Relaxed point defects in Sr2Ni5Zn12 (R-3m)

Each is one defect in a periodic cell, named by the atoms that it adds and removes. Nearby atoms may have rearranged, and its site needn't be the most stable one. Unless it was free, the lattice is the bulk crystal's, which may come from another functional.

One Sr vacancy (Ni20Sr7Zn48), relaxed in r2SCAN:
75
Lattice="0 10.2949 4.207 8.9156 -5.1474 4.207 8.9156 5.1474 -4.207" pbc="T T T"
Ni 8.916 5.147 -3.169
Zn 7.347 4.242 -1.539
Zn 10.485 4.242 -1.539
Zn 8.916 6.959 -1.539
Sr 4.483 2.588 -0.212
Sr 13.348 2.588 -0.212
Sr 8.916 10.265 -0.212
Zn 2.493 -0.007 0.038
Zn 15.338 -0.007 0.038
Zn 1.241 2.162 0.038
Zn 7.679 2.179 -0.003
Zn 10.152 2.179 -0.003
Zn 16.591 2.162 0.038
Zn 5.727 5.561 -0.003
Zn 12.104 5.561 -0.003
Zn 6.963 7.702 -0.003
Zn 10.868 7.702 -0.003
Zn 7.664 13.287 0.038
Zn 10.168 13.287 0.038
Ni 8.916 0.02 1.214
Ni 4.475 7.711 1.214
Ni 13.356 7.711 1.214
Zn 4.493 0.276 1.881
Zn 13.339 0.276 1.881
Zn 2.485 3.753 1.881
Zn 6.52 3.765 1.853
Zn 11.311 3.765 1.853
Zn 15.346 3.753 1.881
Zn 8.916 7.913 1.853
Zn 6.908 11.414 1.881
Zn 10.923 11.414 1.881
Ni 8.916 -2.56 2.129
Ni 2.31 1.334 2.08
Ni 6.708 1.313 2.091
Ni 11.123 1.313 2.091
Ni 15.521 1.334 2.08
Ni 4.491 5.153 2.091
Ni 13.34 5.153 2.091
Ni 2.241 9.001 2.129
Ni 6.699 8.977 2.091
Ni 11.133 8.977 2.091
Ni 15.591 9.001 2.129
Ni 8.916 12.775 2.08
Zn 6.88 -1.164 2.282
Zn 10.952 -1.164 2.282
Zn 8.916 2.317 2.321
Zn 2.432 6.54 2.282
Zn 15.399 6.54 2.282
Zn 6.465 6.562 2.321
Zn 11.366 6.562 2.321
Zn 4.468 10.066 2.282
Zn 13.363 10.066 2.282
Ni 4.494 2.595 2.962
Ni 13.337 2.595 2.962
Ni 8.916 10.253 2.962
Sr 8.916 5.147 3.904
Zn 5.691 0.436 4.193
Zn 12.14 0.436 4.193
Zn 6.956 2.588 4.201
Zn 10.876 2.588 4.201
Zn 3.224 4.711 4.193
Zn 5.719 4.73 4.201
Zn 12.112 4.73 4.201
Zn 14.608 4.711 4.193
Zn 7.679 8.125 4.201
Zn 10.152 8.125 4.201
Zn 6.448 10.295 4.193
Zn 11.384 10.295 4.193
Sr 8.916 -0.014 4.368
Sr 4.446 7.728 4.368
Sr 13.385 7.728 4.368
Zn 8.916 2.816 6.091
Zn 6.896 6.313 6.091
Zn 10.935 6.313 6.091
Ni 8.916 5.147 7.085

One Ni vacancy (Ni19Sr8Zn48), relaxed in r2SCAN:
75
Lattice="0 10.2949 4.207 8.9156 -5.1474 4.207 8.9156 5.1474 -4.207" pbc="T T T"
Zn 8.845 5.107 -2.937
Ni 11.097 6.407 -2.111
Zn 11.005 3.922 -1.885
Zn 8.899 7.569 -1.885
Sr 4.565 2.636 -0.197
Sr 13.39 2.58 -0.131
Sr 8.929 10.306 -0.131
Zn 11.392 0.004 0.009
Zn 7.744 2.024 0.004
Zn 10.196 2.189 -0.002
Zn 12.091 5.548 -0.001
Zn 14.591 5.574 -0.004
Zn 5.625 5.694 0.004
Zn 6.994 7.736 -0.002
Zn 10.85 7.697 -0.001
Zn 12.123 9.849 -0.004
Zn 5.7 9.864 0.009
Zn 15.302 -0.011 0.07
Sr 8.802 5.082 0.135
Zn 7.641 13.258 0.07
Ni 13.361 7.714 1.243
Ni 8.922 -0.024 1.258
Ni 4.44 7.739 1.258
Zn 4.432 0.249 1.901
Zn 13.36 0.278 1.917
Zn 2.431 3.713 1.901
Zn 11.311 3.767 1.915
Zn 15.419 3.771 1.924
Zn 8.917 7.912 1.915
Zn 6.921 11.431 1.917
Zn 10.975 11.468 1.924
Zn 6.497 3.751 1.961
Ni 8.911 -2.577 2.107
Ni 6.669 1.293 2.102
Ni 11.117 1.306 2.111
Ni 15.581 1.306 2.102
Ni 4.454 5.13 2.102
Ni 13.363 5.144 2.108
Ni 2.224 9.005 2.107
Ni 6.69 8.975 2.111
Ni 11.136 9.001 2.108
Ni 8.922 12.84 2.102
Ni 15.578 8.994 2.163
Zn 6.872 -1.168 2.298
Zn 10.967 -1.171 2.299
Zn 8.897 2.348 2.307
Zn 2.424 6.535 2.298
Zn 6.482 6.531 2.307
Zn 11.324 6.538 2.297
Zn 15.404 6.529 2.302
Zn 4.47 10.083 2.299
Zn 13.357 10.076 2.302
Ni 4.468 2.579 2.981
Ni 13.343 2.614 2.986
Ni 8.935 10.248 2.986
Sr 8.914 5.147 4.067
Zn 7.67 -2.966 4.199
Zn 10.204 -2.946 4.186
Zn 12.079 0.383 4.209
Zn 6.944 2.572 4.239
Zn 10.885 2.575 4.216
Zn 5.7 4.728 4.239
Zn 12.121 4.74 4.218
Zn 1.266 8.125 4.199
Zn 7.673 8.139 4.216
Zn 10.166 8.127 4.218
Zn 2.551 10.31 4.186
Zn 6.371 10.269 4.209
Sr 8.903 0.005 4.37
Sr 4.456 7.708 4.37
Sr 13.379 7.724 4.37
Zn 8.899 2.798 6.143
Zn 6.873 6.308 6.143
Zn 10.96 6.328 6.126
Ni 8.914 5.146 7.182

One Zn vacancy (Ni20Sr8Zn47), relaxed in r2SCAN:
75
Lattice="0 10.2949 4.207 8.9156 -5.1474 4.207 8.9156 5.1474 -4.207" pbc="T T T"
Ni 8.872 5.156 -2.943
Ni 8.967 2.637 -2.118
Ni 6.688 6.432 -2.094
Zn 10.987 4.06 -1.951
Ni 11.141 6.457 -2.032
Zn 6.848 3.953 -1.896
Zn 8.921 7.512 -1.898
Sr 13.371 2.582 -0.159
Sr 4.401 2.486 -0.139
Sr 8.947 10.347 -0.149
Zn 6.443 0 0
Zn 11.417 0 0
Zn 15.314 0 0
Zn 1.251 1.844 0.025
Zn 10.15 2.149 0.008
Zn 16.579 2.136 -0.005
Zn 7.667 2.173 -0.008
Zn 3.227 5.541 -0.009
Zn 5.712 5.543 0.006
Zn 12.141 5.593 0.043
Zn 14.655 5.558 0.031
Zn 6.948 7.718 0.012
Zn 10.875 7.747 0.036
Sr 8.913 5.15 0.163
Ni 8.922 -0.031 1.24
Ni 4.45 7.724 1.226
Ni 13.383 7.731 1.242
Zn 13.383 0.211 1.909
Zn 2.424 3.741 1.926
Zn 6.473 3.731 1.898
Zn 11.345 3.729 1.895
Zn 15.435 3.74 1.905
Zn 8.909 7.968 1.913
Zn 6.914 11.502 1.905
Zn 10.968 11.513 1.924
Zn 4.462 0.22 1.997
Ni 6.685 1.264 2.102
Ni 11.146 1.255 2.1
Ni 4.451 5.147 2.104
Ni 13.389 5.147 2.104
Ni 6.685 9.031 2.105
Ni 11.146 9.04 2.107
Zn 4.462 10.075 2.21
Zn 6.914 -1.207 2.302
Zn 10.968 -1.218 2.283
Zn 8.909 2.327 2.294
Zn 2.424 6.554 2.281
Zn 6.473 6.563 2.309
Zn 11.345 6.566 2.312
Zn 15.435 6.555 2.302
Zn 13.383 10.084 2.298
Ni 4.45 2.571 2.981
Ni 13.383 2.564 2.965
Ni 8.922 10.326 2.967
Sr 8.913 5.145 4.044
Zn 10.875 2.548 4.171
Zn 6.948 2.577 4.195
Zn 12.141 4.702 4.164
Zn 14.655 4.737 4.176
Zn 3.227 4.754 4.216
Zn 5.712 4.752 4.201
Zn 7.667 8.122 4.215
Zn 10.15 8.146 4.199
Zn 16.579 8.158 4.212
Zn 1.251 8.451 4.182
Sr 4.401 7.809 4.346
Sr 8.947 -0.052 4.356
Sr 13.371 7.713 4.366
Zn 8.921 2.783 6.105
Zn 6.848 6.342 6.103
Ni 11.141 3.838 6.239
Zn 10.987 6.235 6.158
Ni 6.688 3.863 6.301
Ni 8.967 7.658 6.325
Ni 8.872 5.139 7.15
